Relaxed structures from a DFT study of an O vacancy near the interface of SiO2 on Si(111)

They can include metastable forms and reference structures, such as a clean host or a free molecule. Learned potentials proposed many of the starting structures, and made any amorphous part.

A periodic cell (H6O84Si182, charge +2), relaxed in r2SCAN:
272
Lattice="11.5491 0 0 0 13.3358 0 -0.2515 0.7446 30.4363" pbc="T T T"
Si 9.576 10.221 0.625
Si 7.558 0.193 0.69
Si 0.037 6.894 0.734
Si 1.846 10.282 0.691
Si 5.594 10.323 0.704
Si 3.818 0.394 0.823
Si 11.356 0.39 0.763
Si 1.995 3.444 0.772
Si 5.699 3.62 0.817
Si 3.738 6.981 0.788
Si 9.64 3.62 0.854
Si 7.638 6.854 0.869
Si 1.821 12.556 1.334
Si 7.653 2.464 1.437
Si 7.584 9.168 1.356
Si 9.508 12.449 1.436
Si 1.901 5.718 1.497
Si 11.492 9.139 1.469
Si 5.659 5.841 1.573
Si 9.626 5.851 1.57
Si 3.736 9.19 1.573
Si 5.659 12.493 1.572
Si -0.005 2.531 1.659
Si 3.86 2.51 1.778
Si 7.649 2.478 3.824
Si 11.479 9.15 3.827
Si 7.62 9.164 3.761
Si 1.828 12.524 3.763
Si 9.553 12.484 3.814
Si 1.879 5.779 3.865
Si 5.691 5.835 3.91
Si 9.598 5.821 3.908
Si 3.771 9.174 3.904
Si 5.69 12.5 3.909
Si -0.034 2.489 3.986
Si 3.809 2.505 4.067
Si 9.555 1.363 4.635
Si 7.64 4.711 4.62
Si 1.846 8.025 4.617
Si 5.714 8.07 4.638
Si 9.541 8.065 4.618
Si 3.738 11.407 4.637
Si 7.629 11.367 4.609
Si 11.481 11.381 4.593
Si 1.871 1.349 4.714
Si 5.75 1.373 4.704
Si 3.79 4.737 4.74
Si 11.506 4.72 4.705
Si 5.736 1.375 7.042
Si 9.557 1.37 6.993
Si -0.05 4.72 7.039
Si 7.645 4.718 6.977
Si 1.856 8.039 6.971
Si 5.721 8.065 6.992
Si 9.554 8.058 6.986
Si 3.762 11.4 7
Si 7.644 11.373 6.971
Si 11.483 11.385 6.96
Si 1.863 1.356 7.059
Si 3.792 4.729 7.063
Si 7.648 0.247 7.785
Si 3.8 0.27 7.824
Si 11.467 0.252 7.793
Si 1.865 3.597 7.802
Si 5.731 3.609 7.781
Si 9.559 3.601 7.76
Si 7.632 6.941 7.778
Si -0.065 6.951 7.779
Si 3.788 6.96 7.775
Si 1.842 10.261 7.753
Si 5.705 10.289 7.76
Si 9.564 10.276 7.771
Si 7.642 0.253 10.13
Si 11.463 0.255 10.148
Si 1.868 3.604 10.144
Si 5.74 3.611 10.121
Si 9.563 3.608 10.107
Si -0.047 6.948 10.132
Si 7.634 6.944 10.142
Si 3.793 6.952 10.116
Si 1.844 10.257 10.108
Si 5.716 10.289 10.12
Si 9.569 10.278 10.133
Si 3.797 0.276 10.18
Si -0.074 2.492 10.885
Si 3.812 2.527 10.905
Si 7.655 2.477 10.886
Si 1.883 5.829 10.911
Si 5.696 5.824 10.91
Si 9.574 5.836 10.881
Si -0.074 9.156 10.94
Si 3.784 9.172 10.874
Si 7.641 9.177 10.909
Si 1.849 12.473 10.886
Si 5.724 12.495 10.946
Si 9.537 12.487 10.956
Si -0.065 2.497 13.225
Si 7.669 2.475 13.229
Si 3.825 2.556 13.249
Si 9.594 5.838 13.224
Si 3.789 9.172 13.214
Si 1.841 12.459 13.226
Si 1.905 5.83 13.269
Si 5.685 5.814 13.266
Si -0.08 9.146 13.308
Si 7.649 9.181 13.271
Si 5.724 12.505 13.308
Si 9.51 12.495 13.32
Si 1.897 1.381 13.852
Si 7.658 4.714 13.904
Si 5.725 1.424 14.027
Si -0.029 4.72 13.999
Si 1.89 8.054 14.028
Si 5.713 8.054 13.96
Si -0.113 11.384 14.041
Si 3.781 11.378 14.008
Si 9.581 1.395 14.087
Si 9.528 8.025 14.096
Si 3.781 4.735 14.207
Si 7.603 11.364 14.185
Si 1.936 1.351 16.139
Si 7.676 4.692 16.208
Si 0.014 4.737 16.34
Si 5.717 8.046 16.284
Si 3.756 11.373 16.346
Si 5.722 1.447 16.372
Si 1.918 8.069 16.375
Si 11.375 11.373 16.388
Si 9.61 1.419 16.467
Si 9.508 7.963 16.479
Si 7.563 11.344 16.606
Si 3.776 4.733 16.672
Si 1.779 10.311 17.048
Si 0.058 13.622 17.039
Si 3.815 13.602 17.038
Si 9.614 3.708 17.106
Si -0.002 6.965 17.12
Si 7.615 13.664 17.139
Si 1.802 3.446 17.177
Si 5.826 3.672 17.201
Si 7.507 6.816 17.15
Si 3.86 7.057 17.303
Si 5.56 10.178 17.253
Si 9.507 10.164 17.278
H 3.773 13.615 18.518
O 0.477 13.759 18.645
O 9.683 3.988 18.738
O 7.076 6.49 18.75
O 1.639 10.379 18.68
O 7.423 0.565 18.768
O 1.463 2.969 18.751
O 6.214 3.927 18.817
O 4.121 7.454 18.922
O 5.212 9.893 18.871
O 9.585 9.894 18.929
Si 0.182 6.93 19.443
Si 1.15 1.587 19.54
Si 6.725 5.201 19.675
Si 4.476 8.779 19.813
H 1.205 5.952 19.886
O 10.244 6.386 19.94
O 7.986 11.643 19.96
Si 9.636 4.885 20.072
O 0.568 8.385 20.112
Si 1.579 9.664 20.109
Si 7.967 13.242 20.113
O 2.5 1.047 20.259
Si 8.903 10.363 20.31
O 9.44 13.8 20.428
O 3.095 9.264 20.5
O 8.071 4.909 20.554
O 0.122 1.815 20.763
O 5.541 5.479 20.781
O 7.942 9.259 21.012
O 5.458 8.551 21.111
O 10.521 4.16 21.198
O 1.076 10.788 21.154
O 7.008 13.609 21.33
O 10.008 10.717 21.415
Si 10.562 0.899 21.485
O 4.657 1.433 21.616
Si 3.05 1.431 21.713
Si 6.633 9.273 21.947
Si -0.175 11.299 22.017
O 2.521 2.909 22.15
O 11.239 12.91 22.108
Si 5.282 5.402 22.345
Si 5.931 0.8 22.354
O 9.964 1.932 22.605
Si 10.459 3.481 22.639
O 1.609 6.864 22.611
O 6.312 10.728 22.566
O 4.149 6.4 22.901
H 0.89 7.415 22.929
O 2.537 13.73 22.86
O 5.142 3.96 23.021
O 6.802 5.866 23.027
O 6.654 1.893 23.303
O 5.431 12.985 23.345
O 0.289 3.594 23.439
O 9.399 4.437 23.437
O 6.907 8.458 23.354
O 0.012 10.715 23.503
Si 1.879 3.378 23.564
Si 2.687 6.305 23.673
Si 5.998 11.595 23.897
O 2.531 4.751 24.046
Si 8.086 5.051 24.001
Si 5.966 3.08 24.109
Si 6.856 7.138 24.191
Si 2.201 0.651 24.429
O 2.217 2.252 24.681
O 7.199 3.952 24.73
O 8.263 6.492 24.736
O 4.819 10.996 24.818
O 0.702 13.515 24.776
Si 0.735 10.439 24.902
O 2.296 10.821 24.926
O 7.293 11.822 24.863
H 9.82 13.036 25.02
O 2.511 7.045 25.104
O 5.638 6.878 25.192
O 0.655 8.864 25.199
O 5.003 2.631 25.307
O 3.271 13.204 25.354
Si 3.528 11.616 25.582
Si 11.098 12.87 25.703
O -0.024 11.339 26.01
Si 1.536 7.859 26.109
Si 7.545 12.003 26.46
Si 5.631 6.246 26.72
Si 5.018 3.152 26.849
O 5.603 4.651 26.791
O 8.923 11.244 26.858
O 7.62 13.573 26.882
O 0.415 7.056 26.977
O 11.063 13.629 27.148
O 7.037 6.769 27.249
O 2.496 8.607 27.177
O 3.744 11.42 27.176
O 6.357 11.332 27.295
O 10.95 2.98 27.491
O 3.566 3.184 27.531
O 4.335 6.751 27.494
O 5.952 2.149 27.681
O 10.613 9.272 27.732
Si 0.071 1.55 27.929
Si 7.283 1.328 28.028
O 9.498 6.909 28.01
Si 10.919 7.693 28.05
O 4.934 9.225 27.992
Si 9.285 10.168 28.019
Si 5.014 10.841 28.011
O 1.633 1.554 28.11
O 8.468 2.437 28.092
Si 3.75 8.133 28.085
O 8.055 9.105 28.085
Si 8.011 7.498 28.274
Si 9.83 2.987 28.674
Si 2.745 2.562 28.765
O 10.756 1.641 29.43
O 9.419 10.986 29.405
O -0.028 7.563 29.532
O 5.031 11.337 29.535
O 7.187 14.001 29.487
O 1.962 3.72 29.602
O 9.67 4.241 29.617
O 3.305 7.859 29.591
H 1.644 10.937 29.636
O 3.675 1.591 29.655
O 7.394 7.182 29.71
H 5.285 4.349 29.767

A periodic cell (H6O84Si182, charge +2), relaxed in HSE06:
272
Lattice="11.5491 0 0 0 13.3358 0 -0.2515 0.7446 30.4363" pbc="T T T"
Si 9.579 10.225 0.642
Si 7.559 0.201 0.713
Si 0.038 6.899 0.745
Si 1.845 10.289 0.713
Si 5.593 10.326 0.712
Si 3.82 0.403 0.849
Si 11.364 0.392 0.777
Si 2.005 3.454 0.799
Si 3.744 6.979 0.794
Si 5.707 3.622 0.852
Si 9.643 3.613 0.873
Si 7.641 6.857 0.884
Si 7.585 9.172 1.37
Si 9.511 12.453 1.449
Si 1.826 12.56 1.359
Si 7.657 2.466 1.47
Si 1.904 5.726 1.51
Si 11.494 9.143 1.486
Si 5.664 5.845 1.592
Si 9.63 5.85 1.58
Si 3.737 9.19 1.579
Si 5.661 12.493 1.584
Si 0.003 2.533 1.673
Si 3.866 2.514 1.806
Si 7.65 2.48 3.847
Si 7.621 9.167 3.771
Si 11.48 9.152 3.84
Si 1.829 12.527 3.778
Si 9.555 12.487 3.824
Si 1.881 5.784 3.874
Si 5.693 5.84 3.924
Si 9.6 5.822 3.916
Si 3.773 9.175 3.909
Si 5.691 12.5 3.919
Si -0.032 2.49 3.997
Si 3.81 2.507 4.09
Si 9.558 1.364 4.648
Si 7.642 4.715 4.629
Si 1.848 8.028 4.625
Si 5.716 8.075 4.647
Si 9.541 8.066 4.625
Si 3.739 11.407 4.643
Si 7.632 11.369 4.617
Si 11.482 11.383 4.602
Si 1.872 1.351 4.727
Si 5.751 1.373 4.716
Si 3.791 4.742 4.749
Si 11.508 4.722 4.711
Si 5.736 1.375 7.05
Si 9.559 1.372 7.001
Si -0.05 4.722 7.043
Si 7.645 4.722 6.982
Si 1.856 8.041 6.975
Si 5.722 8.069 6.997
Si 9.553 8.059 6.989
Si 3.762 11.4 7.003
Si 7.644 11.375 6.975
Si 11.482 11.387 6.965
Si 1.862 1.358 7.067
Si 3.792 4.732 7.069
Si 7.649 0.248 7.788
Si 3.799 0.27 7.826
Si 11.467 0.253 7.797
Si 1.865 3.599 7.803
Si 5.732 3.611 7.78
Si 9.559 3.603 7.761
Si 7.632 6.943 7.78
Si 3.788 6.963 7.776
Si 11.484 6.953 7.779
Si 1.841 10.262 7.755
Si 5.705 10.292 7.762
Si 9.564 10.277 7.771
Si 7.641 0.254 10.128
Si 11.462 0.255 10.147
Si 1.867 3.605 10.141
Si 5.739 3.612 10.116
Si 9.561 3.611 10.105
Si -0.049 6.949 10.129
Si 7.632 6.946 10.14
Si 3.792 6.953 10.114
Si 1.842 10.258 10.105
Si 5.715 10.291 10.119
Si 9.567 10.279 10.13
Si 3.795 0.276 10.178
Si -0.076 2.494 10.877
Si 3.812 2.528 10.898
Si 7.653 2.478 10.88
Si 1.881 5.83 10.903
Si 5.694 5.825 10.903
Si 9.572 5.838 10.877
Si -0.076 9.156 10.935
Si 3.783 9.174 10.868
Si 7.639 9.178 10.902
Si 1.847 12.473 10.88
Si 5.723 12.497 10.941
Si 9.535 12.487 10.949
Si -0.068 2.498 13.213
Si 7.666 2.476 13.22
Si 3.824 2.558 13.239
Si 9.591 5.84 13.218
Si 3.786 9.172 13.203
Si 1.838 12.459 13.217
Si 1.902 5.831 13.257
Si 5.682 5.813 13.256
Si -0.085 9.146 13.3
Si 7.647 9.18 13.26
Si 5.721 12.507 13.299
Si 9.507 12.495 13.308
Si 1.894 1.383 13.833
Si 7.654 4.715 13.892
Si 5.71 8.054 13.944
Si 5.723 1.425 14.018
Si -0.031 4.72 13.984
Si 1.886 8.054 14.013
Si -0.117 11.384 14.029
Si 3.778 11.378 13.994
Si 9.579 1.395 14.071
Si 9.524 8.026 14.089
Si 3.777 4.736 14.192
Si 7.599 11.364 14.167
Si 1.935 1.353 16.116
Si 7.67 4.691 16.195
Si 0.012 4.735 16.321
Si 5.713 8.045 16.265
Si 3.748 11.373 16.328
Si 5.721 1.447 16.361
Si 9.609 1.418 16.445
Si 1.912 8.069 16.355
Si 11.368 11.375 16.373
Si 9.502 7.964 16.471
Si 3.771 4.737 16.65
Si 7.555 11.344 16.579
Si 1.771 10.31 17.026
Si 0.06 13.625 17.017
Si 3.811 13.602 17.015
Si 9.612 3.706 17.083
Si 7.499 6.813 17.136
Si -0.006 6.961 17.102
Si 7.615 13.66 17.119
Si 1.803 3.446 17.158
Si 5.818 3.675 17.185
Si 5.554 10.178 17.228
Si 3.855 7.061 17.282
Si 9.497 10.17 17.261
H 3.76 13.615 18.495
O 0.487 13.766 18.617
O 7.434 0.547 18.747
O 1.473 2.966 18.729
O 9.686 3.985 18.712
O 7.063 6.484 18.732
O 1.63 10.368 18.656
O 6.191 3.934 18.801
O 5.212 9.893 18.843
O 4.121 7.462 18.896
O 9.562 9.922 18.912
Si 0.189 6.917 19.424
Si 1.161 1.585 19.518
Si 6.718 5.198 19.66
Si 4.478 8.785 19.788
H 1.216 5.944 19.861
O 10.258 6.366 19.925
Si 9.635 4.873 20.048
O 7.98 11.652 19.994
O 0.578 8.371 20.085
Si 1.579 9.655 20.084
Si 7.969 13.252 20.105
O 2.512 1.053 20.239
Si 8.897 10.366 20.306
O 9.447 13.802 20.405
O 8.072 4.904 20.518
O 3.098 9.269 20.47
O 0.134 1.797 20.744
O 5.552 5.466 20.788
O 7.938 9.256 20.995
O 5.455 8.562 21.089
O 1.072 10.772 21.13
O 10.504 4.136 21.177
O 7.018 13.663 21.31
O 10.012 10.687 21.408
Si 10.572 0.883 21.461
O 4.656 1.428 21.616
Si 3.05 1.43 21.698
Si 6.637 9.255 21.936
Si -0.173 11.279 22
O 2.521 2.905 22.136
O 11.232 12.887 22.08
Si 5.929 0.794 22.348
Si 5.29 5.38 22.351
O 9.978 1.911 22.587
Si 10.457 3.462 22.618
O 1.638 6.872 22.595
O 6.326 10.692 22.592
O 2.531 13.731 22.841
O 4.162 6.376 22.916
H 0.913 7.414 22.907
O 5.151 3.94 23.027
O 6.811 5.832 23.034
O 6.629 1.861 23.338
O 6.928 8.415 23.32
O 5.44 12.95 23.304
O 0.285 3.588 23.413
O 9.393 4.405 23.42
Si 1.872 3.373 23.545
O 0.031 10.702 23.484
Si 2.691 6.297 23.669
Si 6 11.58 23.901
O 2.515 4.746 24.031
Si 8.092 5.022 24
Si 5.964 3.068 24.128
Si 6.877 7.114 24.18
Si 2.197 0.648 24.408
O 2.208 2.247 24.659
O 7.209 3.927 24.735
O 8.279 6.464 24.727
O 4.812 11.001 24.82
O 0.704 13.507 24.758
Si 0.733 10.441 24.896
O 2.291 10.826 24.941
O 7.282 11.823 24.879
O 2.49 7.03 25.101
H 9.817 13.086 25.06
O 5.666 6.876 25.192
O 0.658 8.869 25.203
O 5 2.656 25.337
O 3.27 13.207 25.332
Si 3.525 11.624 25.582
Si 11.109 12.884 25.706
O -0.044 11.343 25.986
Si 1.526 7.852 26.109
Si 7.532 11.997 26.476
Si 5.652 6.261 26.723
O 5.637 4.668 26.811
Si 5.04 3.176 26.875
O 8.91 11.245 26.88
O 7.6 13.562 26.907
O 0.399 7.064 26.981
O 2.487 8.582 27.184
O 3.743 11.443 27.177
O 11.127 13.633 27.155
O 7.047 6.8 27.256
O 6.346 11.32 27.301
O 10.968 2.981 27.513
O 4.35 6.762 27.483
O 3.598 3.216 27.574
O 5.976 2.17 27.696
O 10.608 9.28 27.746
Si 0.103 1.559 27.945
Si 7.291 1.329 28.045
O 9.499 6.918 28.031
O 4.904 9.238 27.999
Si 9.285 10.175 28.04
Si 4.999 10.849 28.018
O 1.66 1.588 28.131
O 8.499 2.408 28.089
Si 10.917 7.704 28.062
Si 3.746 8.125 28.089
O 8.06 9.114 28.121
Si 8.015 7.509 28.296
Si 9.844 2.971 28.689
Si 2.767 2.59 28.796
O 10.782 1.636 29.442
O 9.428 10.989 29.425
O -0.031 7.576 29.544
O 5.031 11.337 29.544
O 7.19 14.026 29.511
O 1.984 3.744 29.631
O 9.66 4.212 29.639
O 3.322 7.835 29.597
O 3.679 1.608 29.688
O 7.398 7.185 29.728
H 1.637 10.956 29.66
H 5.301 4.346 29.804

A periodic cell (H6O84Si182, charge +1, net moment 1 μB), relaxed in HSE06:
272
Lattice="11.5491 0 0 0 13.3358 0 -0.2515 0.7446 30.4363" pbc="T T T"
Si 9.605 10.242 0.648
Si 7.564 0.204 0.695
Si 11.38 0.399 0.746
Si 0.045 6.889 0.74
Si 3.762 6.95 0.739
Si 1.853 10.284 0.697
Si 5.609 10.326 0.686
Si 3.833 0.406 0.831
Si 2.025 3.462 0.793
Si 7.639 6.838 0.84
Si 5.716 3.614 0.855
Si 9.647 3.606 0.869
Si 7.601 9.162 1.334
Si 1.837 12.559 1.34
Si 9.521 12.469 1.443
Si 7.664 2.46 1.476
Si 1.918 5.729 1.506
Si 11.507 9.136 1.486
Si 3.752 9.169 1.529
Si 5.671 5.837 1.587
Si 9.629 5.846 1.563
Si 5.67 12.49 1.572
Si 0.018 2.533 1.658
Si 3.874 2.509 1.81
Si 7.627 9.159 3.744
Si 7.653 2.473 3.85
Si 11.487 9.145 3.838
Si 1.835 12.523 3.763
Si 9.559 12.491 3.818
Si 1.888 5.781 3.869
Si 5.697 5.835 3.919
Si 9.599 5.819 3.903
Si 3.779 9.16 3.871
Si 5.696 12.494 3.908
Si -0.026 2.486 3.985
Si 3.814 2.5 4.093
Si 9.564 1.363 4.65
Si 7.646 4.71 4.628
Si 1.858 8.024 4.62
Si 5.721 8.071 4.635
Si 9.543 8.062 4.617
Si 3.743 11.393 4.624
Si 7.636 11.361 4.604
Si 11.486 11.381 4.594
Si 1.873 1.344 4.724
Si 5.754 1.364 4.718
Si -0.039 4.719 4.701
Si 3.795 4.737 4.75
Si 9.559 1.367 7.003
Si -0.051 4.717 7.036
Si 7.644 4.716 6.982
Si 1.86 8.035 6.973
Si 5.72 8.062 6.989
Si 9.552 8.055 6.984
Si 3.761 11.389 6.991
Si 7.643 11.366 6.967
Si 11.481 11.382 6.96
Si 1.859 1.35 7.066
Si 5.736 1.365 7.053
Si 3.791 4.725 7.071
Si 7.649 0.238 7.79
Si 11.466 0.246 7.803
Si 3.796 0.258 7.824
Si 1.862 3.592 7.805
Si 5.731 3.603 7.784
Si 9.558 3.599 7.764
Si 7.631 6.939 7.781
Si 11.483 6.948 7.776
Si 3.788 6.956 7.782
Si 1.838 10.256 7.754
Si 5.703 10.283 7.76
Si 9.563 10.272 7.772
Si 1.859 3.596 10.146
Si 5.735 3.603 10.121
Si 9.556 3.605 10.109
Si -0.055 6.944 10.128
Si 3.785 6.942 10.123
Si 7.628 6.94 10.143
Si 1.832 10.25 10.107
Si 5.707 10.278 10.12
Si 9.562 10.274 10.135
Si 7.636 13.578 10.133
Si 11.455 0.247 10.155
Si 3.787 0.264 10.179
Si -0.086 2.486 10.889
Si 3.805 2.518 10.9
Si 7.65 2.467 10.887
Si 1.869 5.821 10.912
Si 5.692 5.816 10.913
Si 9.568 5.833 10.885
Si -0.085 9.149 10.947
Si 3.77 9.165 10.874
Si 7.634 9.172 10.911
Si 1.84 12.463 10.89
Si 5.715 12.483 10.944
Si 9.53 12.48 10.966
Si -0.084 2.489 13.229
Si 3.816 2.548 13.242
Si 7.661 2.464 13.229
Si 9.584 5.835 13.228
Si 3.763 9.161 13.211
Si 1.825 12.449 13.229
Si 1.88 5.818 13.27
Si 5.68 5.804 13.267
Si -0.1 9.137 13.317
Si 7.637 9.174 13.272
Si 5.708 12.489 13.303
Si 9.498 12.49 13.331
Si 1.883 1.376 13.837
Si 7.657 4.702 13.908
Si 5.693 8.051 13.942
Si 5.715 1.406 14.015
Si -0.052 4.706 14.017
Si 1.865 8.038 14.036
Si 3.763 11.365 14.01
Si 9.568 1.389 14.107
Si 9.509 8.017 14.117
Si 11.422 11.375 14.055
Si 3.766 4.732 14.19
Si 7.588 11.357 14.187
Si 1.919 1.351 16.118
Si 7.674 4.669 16.213
Si 5.687 8.052 16.257
Si 3.724 11.355 16.347
Si 5.704 1.419 16.354
Si -0.022 4.717 16.362
Si 1.875 8.042 16.384
Si 11.354 11.367 16.403
Si 9.591 1.414 16.492
Si 9.472 7.949 16.507
Si 3.761 4.74 16.638
Si 7.538 11.339 16.603
Si 0.052 13.624 17.042
Si 3.789 13.59 17.015
Si 5.796 3.647 17.144
Si 7.447 6.795 17.133
Si 1.749 10.283 17.054
Si 1.802 3.448 17.157
Si 9.594 3.692 17.187
Si -0.043 6.935 17.151
Si 5.538 10.173 17.249
Si 7.595 13.652 17.159
Si 3.843 7.066 17.297
Si 9.477 10.162 17.295
H 3.744 13.617 18.494
O 0.519 13.777 18.624
O 1.511 2.973 18.73
O 6.167 3.873 18.745
O 6.934 6.463 18.688
O 1.614 10.32 18.681
O 7.402 0.541 18.782
O 9.677 3.945 18.818
O 4.118 7.482 18.894
O 5.204 9.894 18.86
O 9.54 9.937 18.941
Si 1.181 1.603 19.534
Si 0.137 6.851 19.483
Si 6.568 5.177 19.628
Si 4.492 8.781 19.825
H 1.167 5.869 19.892
O 10.211 6.311 19.993
O 7.962 11.667 20.032
O 0.564 8.314 20.091
Si 1.57 9.593 20.108
Si 8.002 13.27 20.133
O 2.52 1.049 20.249
Si 9.508 4.848 20.158
Si 8.878 10.377 20.346
O 9.516 13.771 20.325
O 7.922 4.916 20.478
O 3.092 9.229 20.491
O 5.284 5.393 20.605
O 0.123 1.858 20.721
O 7.939 9.26 21.028
O 5.468 8.586 21.122
O 1.07 10.701 21.159
Si 10.599 0.878 21.424
O 10.221 4.152 21.407
O 10.008 10.713 21.429
O 7.17 13.75 21.397
O 4.735 1.344 21.543
Si 3.139 1.411 21.683
Si 6.655 9.253 22.012
Si -0.158 11.28 22.002
O 11.319 12.892 22
O 2.675 2.899 22.128
Si 5.111 5.55 22.203
Si 6.027 0.895 22.383
O 9.955 1.799 22.596
O 6.515 6.204 22.622
O 6.321 10.746 22.557
O 3.832 6.436 22.678
O 1.275 6.806 22.657
Si 10.417 3.353 22.776
O 2.615 13.721 22.836
O 5.057 4.142 22.995
H 0.512 7.21 23.071
O 6.609 2.09 23.282
O 0.38 3.37 23.269
O 6.98 8.519 23.433
O 5.61 13.066 23.396
Si 1.949 3.339 23.509
O 0.029 10.766 23.513
Si 2.493 6.303 23.594
O 9.616 4.108 23.938
Si 6.926 6.996 23.945
Si 6.063 11.615 23.89
Si 5.962 3.335 24.05
O 2.413 4.762 24.039
Si 2.257 0.657 24.394
O 8.374 6.465 24.463
O 2.313 2.247 24.652
O 7.16 4.19 24.68
O 0.744 13.545 24.717
O 4.848 11.049 24.786
Si 8.601 4.891 24.886
Si 0.751 10.478 24.908
O 2.323 10.813 24.927
O 7.351 11.767 24.882
O 5.757 6.702 25.049
O 2.415 7.069 25.03
H 9.858 13.108 25.049
O 0.615 8.92 25.248
O 5.026 2.872 25.291
O 3.289 13.203 25.348
Si 3.557 11.621 25.562
Si 11.16 12.934 25.682
O 0.021 11.406 26.012
Si 1.507 7.87 26.09
Si 7.572 11.954 26.472
Si 5.733 6.281 26.613
Si 5.122 3.254 26.853
O 8.955 11.224 26.896
O 7.636 13.517 26.913
O 5.794 4.713 26.971
O 0.392 7.067 26.973
O 11.175 13.705 27.122
O 7.065 6.981 27.153
O 2.49 8.567 27.174
O 3.774 11.421 27.158
O 4.391 6.791 27.319
O 6.381 11.274 27.293
O 10.998 3.037 27.519
O 6.006 2.143 27.611
O 3.683 3.28 27.586
O 10.646 9.29 27.786
Si 0.152 1.617 27.924
Si 7.308 1.314 28.009
O 9.495 6.942 28.034
Si 3.774 8.084 28.031
O 4.905 9.228 28.039
Si 5.023 10.833 28.005
O 1.709 1.656 28.101
O 8.532 2.379 28.061
Si 10.924 7.702 28.064
Si 9.337 10.199 28.084
Si 8.013 7.548 28.286
O 8.108 9.161 28.274
Si 9.853 2.981 28.668
Si 2.828 2.639 28.775
O 10.821 1.656 29.427
O 9.511 11.059 29.44
O -0.018 7.544 29.545
O 3.372 7.709 29.538
O 5.056 11.36 29.524
O 7.184 14.051 29.497
O 2.031 3.776 29.628
O 9.638 4.204 29.636
H 1.622 10.953 29.644
O 3.706 1.631 29.681
O 7.365 7.133 29.69
H 5.311 4.334 29.809
